Relaxed structures: Pnma Cs2S(001) on Fm-3m NaCl(100)

2 cells of Cs2S(001) on 6 of NaCl(100), with [010] along [001]; the film is strained by +3.7% and −1.7% in the plane and −0.8% along its normal. The learned potential PET-MAD placed the film on the substrate, for up to three pairs of terminations. DFT then relaxed up to 6 Å on each side of the interface, with the rest of the substrate held and the rest of the film rigid, and the same atoms of each slab alone.

The interface (42 Cl, 32 Cs, 42 Na and 16 S atoms), relaxed in r2SCAN+rVV10:
132
Lattice="3.9255 3.9255 0 -11.7764 11.7764 0 0 0 51.84" pbc="T T F"
Cl -1.96 1.96 6.62
Cl -5.885 5.886 6.62
Cl -1.96 5.886 6.62
Cl -9.811 9.811 6.62
Cl -5.885 9.811 6.62
Cl -9.811 13.737 6.62
Na -3.922 3.925 6.726
Na 0.003 3.925 6.726
Na -7.848 7.85 6.726
Na -3.922 7.85 6.726
Na -11.773 11.775 6.726
Na -7.848 11.775 6.726
Na -1.952 1.968 9.434
Na -5.877 5.893 9.434
Na -1.952 5.893 9.434
Na -9.803 9.819 9.434
Na -5.877 9.819 9.434
Na -9.803 13.744 9.434
Cl -3.923 3.925 9.465
Cl 0.003 3.925 9.465
Cl -7.848 7.85 9.465
Cl -3.923 7.85 9.465
Cl -11.774 11.776 9.465
Cl -7.848 11.776 9.465
Na 0 0 12.232
Cl -1.963 1.963 12.232
Cl 1.963 1.963 12.232
Na -3.925 3.925 12.232
Na 0 3.926 12.232
Cl -5.888 5.888 12.232
Cl -1.963 5.888 12.232
Na -7.851 7.851 12.232
Na -3.925 7.851 12.232
Cl -9.814 9.814 12.232
Cl -5.888 9.814 12.232
Na -7.851 11.776 12.232
Cl 0 0 15.008
Na -1.963 1.963 15.008
Na 1.963 1.963 15.008
Cl -3.925 3.925 15.008
Cl 0 3.926 15.008
Na -5.888 5.888 15.008
Na -1.963 5.888 15.008
Cl -7.851 7.851 15.008
Cl -3.925 7.851 15.008
Na -9.814 9.814 15.008
Na -5.888 9.814 15.008
Cl -7.851 11.776 15.008
Na 0 0 17.784
Cl -1.963 1.963 17.784
Cl 1.963 1.963 17.784
Na -3.925 3.925 17.784
Na 0 3.926 17.784
Cl -5.888 5.888 17.784
Cl -1.963 5.888 17.784
Na -7.851 7.851 17.784
Na -3.925 7.851 17.784
Cl -9.814 9.814 17.784
Cl -5.888 9.814 17.784
Na -7.851 11.776 17.784
Cl 3.892 3.935 20.506
Cl -3.935 7.885 20.505
Na -1.971 2.03 20.595
Cl 0.05 3.929 20.564
Cl -3.863 3.986 20.599
Na -5.84 5.864 20.588
Na -1.9 5.942 20.574
Na -5.956 9.821 20.595
Cl -7.912 11.714 20.599
Cl -3.93 11.727 20.564
Na -9.79 13.69 20.589
Na -5.942 13.676 20.575
Na -3.886 7.824 23.105
Na -7.825 15.661 23.106
Na 0.029 4.06 23.226
Na -4.061 11.746 23.227
Cl -1.775 6.103 23.35
Cl -6.103 13.552 23.353
Cl -1.824 1.946 23.537
Cl 1.876 1.984 23.525
Cl -5.91 5.973 23.52
Cl -5.873 9.673 23.537
Na -3.538 4.123 24.14
Na -8.047 11.388 24.145
Cs -2.46 7.929 26.33
Cs -7.922 14.239 26.334
Cs -0.448 2.462 26.852
S -3.093 4.62 26.873
Cs -6.379 8.3 26.857
S -8.537 10.946 26.878
Cs -0.331 5.959 28.666
Cs -5.95 12.11 28.668
S 2.224 3.843 28.976
S -3.834 9.555 28.977
Cs -4.279 6.029 29.742
Cs -9.949 12.142 29.741
Cs -1.219 3.189 31.215
Cs -7.107 9.078 31.215
S -0.808 6.691 31.922
S -6.696 12.58 31.922
Cs 2.666 3.232 32.28
Cs -3.222 9.12 32.28
Cs -3.429 5.401 33.785
Cs -9.318 11.289 33.785
S 0.046 1.938 34.146
S -5.842 7.826 34.146
Cs 0.454 5.443 34.851
Cs -5.434 11.331 34.851
Cs -2.49 8.389 36.381
Cs -8.378 14.277 36.381
S -2.899 4.88 37.081
S -8.787 10.769 37.081
Cs -0.484 2.458 37.444
Cs -6.373 8.346 37.444
Cs -0.279 6.177 38.951
Cs -6.167 12.066 38.951
S 2.135 3.752 39.313
S -3.753 9.64 39.313
Cs -4.161 6.135 40.014
Cs -10.05 12.023 40.014
Cs -1.235 3.202 41.498
Cs -7.123 9.09 41.498
S -0.756 6.639 42.387
S -6.644 12.527 42.387
Cs 2.734 3.16 42.535
Cs -3.154 9.048 42.535
S 0.077 1.888 44.273
Cs -3.413 5.385 44.343
S -5.811 7.776 44.273
Cs -9.302 11.273 44.343
Cs 0.851 5.037 45.226
Cs -5.037 10.925 45.226

The strained slab of Pnma Cs2S(001) alone (32 Cs and 16 S atoms), relaxed in r2SCAN+rVV10:
48
Lattice="3.9255 3.9255 0 -11.7764 11.7764 0 0 0 33.6" pbc="T T F"
Cs -2.078 7.974 7.26
Cs -7.961 13.846 7.254
Cs -0.448 2.407 8.136
S -2.838 4.809 8.149
Cs -6.322 8.285 8.14
S -8.719 10.681 8.145
Cs -0.174 6.072 9.878
Cs -6.063 11.952 9.88
S 2.223 3.662 10.032
S -3.661 9.551 10.04
Cs -4.144 6.111 10.938
Cs -10.032 11.997 10.925
Cs -1.189 3.163 12.406
Cs -7.077 9.051 12.406
S -0.778 6.665 13.113
S -6.666 12.553 13.113
Cs 2.696 3.206 13.472
Cs -3.192 9.094 13.472
Cs -3.399 5.374 14.976
Cs -9.287 11.263 14.976
S 0.076 1.912 15.337
S -5.812 7.8 15.337
Cs 0.484 5.417 16.043
Cs -5.404 11.305 16.043
Cs -2.46 8.362 17.572
Cs -8.348 14.251 17.572
S -2.869 4.854 18.273
S -8.757 10.743 18.273
Cs -0.454 2.432 18.635
Cs -6.343 8.32 18.635
Cs -0.249 6.151 20.142
Cs -6.137 12.039 20.142
S 2.165 3.726 20.504
S -3.723 9.614 20.504
Cs -4.131 6.109 21.206
Cs -10.019 11.997 21.206
Cs -1.205 3.176 22.689
Cs -7.093 9.064 22.689
S -0.726 6.613 23.578
S -6.614 12.501 23.578
Cs 2.765 3.134 23.726
Cs -3.124 9.022 23.726
S 0.107 1.862 25.464
Cs -3.383 5.358 25.534
S -5.781 7.75 25.464
Cs -9.271 11.246 25.534
Cs 0.882 5.01 26.417
Cs -5.007 10.899 26.417
